Relaxed point defects in NaSc2AsS2 (R-3m)

Each is one defect in a periodic cell, named by the atoms that it adds and removes. Nearby atoms may have rearranged, and its site needn't be the most stable one. Unless it was free, the lattice is the bulk crystal's, which may come from another functional.

As in place of one S atom (As17Na16S31Sc32, charge -1), relaxed in r2SCAN:
96
Lattice="7.565 -4.3677 -9.9703 0 8.7354 -9.9703 7.565 4.3677 9.9703" pbc="T T T"
S 7.565 2.183 -16.898
S 5.672 5.462 -16.898
S 9.459 5.462 -16.898
As 7.565 4.368 -13.129
Sc 5.682 3.278 -11.651
Sc 7.567 6.544 -11.652
Sc 7.568 0.001 -11.617
Sc 9.452 3.278 -11.648
Sc 3.788 6.55 -11.619
Sc 11.349 6.55 -11.616
As 7.566 2.185 -9.974
As 5.673 5.461 -9.971
As 9.457 5.461 -9.974
Sc 7.566 -2.183 -8.343
Sc 5.677 1.1 -8.343
Sc 9.453 1.098 -8.344
Sc 3.789 4.367 -8.344
Sc 7.566 4.369 -8.342
Sc 11.341 4.369 -8.343
Sc 1.891 7.645 -8.342
Sc 5.679 7.64 -8.345
Sc 9.452 7.638 -8.343
Sc 13.239 7.644 -8.343
S 3.784 0.004 -6.909
S 7.565 0.001 -6.914
S 11.346 0.005 -6.908
S 1.892 3.277 -6.906
S 5.674 3.278 -6.913
S 9.456 3.277 -6.913
S 13.236 3.277 -6.908
S 3.782 6.553 -6.915
S 7.565 6.552 -6.912
S 11.348 6.553 -6.914
S 5.674 9.828 -6.906
S 9.455 9.826 -6.909
Na 3.788 -2.186 -4.991
Na 7.566 -2.147 -5.018
Na 1.891 1.092 -4.987
Na 5.674 1.095 -4.99
Na 9.455 1.094 -4.991
Na 0 4.374 -4.99
Na 3.784 4.367 -4.99
Na 7.566 4.368 -4.992
Na 11.344 4.368 -4.991
Na 1.924 7.625 -5.018
Na 5.675 7.643 -4.99
Na 9.454 7.642 -4.989
Na 13.207 7.624 -5.018
S 5.648 -1.063 -3.075
S 9.485 -1.062 -3.07
S 3.784 2.183 -3.071
S 7.567 2.189 -3.07
S 11.348 2.184 -3.071
S 1.904 5.421 -3.073
S 13.227 5.419 -3.07
S 5.68 5.457 -3.071
S 9.453 5.456 -3.069
S 3.823 8.746 -3.073
S 7.567 8.735 -3.071
S 11.31 8.744 -3.075
Sc 1.896 1.093 -1.651
Sc 7.567 10.915 -1.651
Sc 5.677 1.09 -1.642
Sc 9.458 1.093 -1.645
Sc 13.237 1.093 -1.649
Sc 3.785 4.37 -1.643
Sc 7.565 4.368 -1.639
Sc 11.349 4.367 -1.645
Sc 5.674 7.641 -1.643
Sc 9.46 7.642 -1.642
As 3.784 0.002 -0.006
As 7.566 0.008 0
As 11.347 0.002 -0.006
As 1.895 3.276 -0.006
As 5.673 3.275 -0.003
As 9.455 3.277 0
As 13.238 3.277 -0.006
As 3.788 6.55 -0.001
As 11.341 6.548 0
As 7.566 6.554 -0.004
As 5.676 9.825 -0.006
As 9.457 9.827 -0.006
Sc 3.786 2.185 1.638
Sc 7.565 2.186 1.639
Sc 11.345 2.186 1.637
Sc 5.677 5.459 1.639
Sc 9.455 5.46 1.639
Sc 7.567 8.734 1.638
S 7.564 4.37 3.071
Na 3.778 2.182 4.98
Na 7.565 2.184 4.983
Na 5.675 5.459 4.983
S 5.677 3.277 6.901
S 9.456 3.276 6.9
S 7.566 6.549 6.901
As 7.565 4.368 9.957
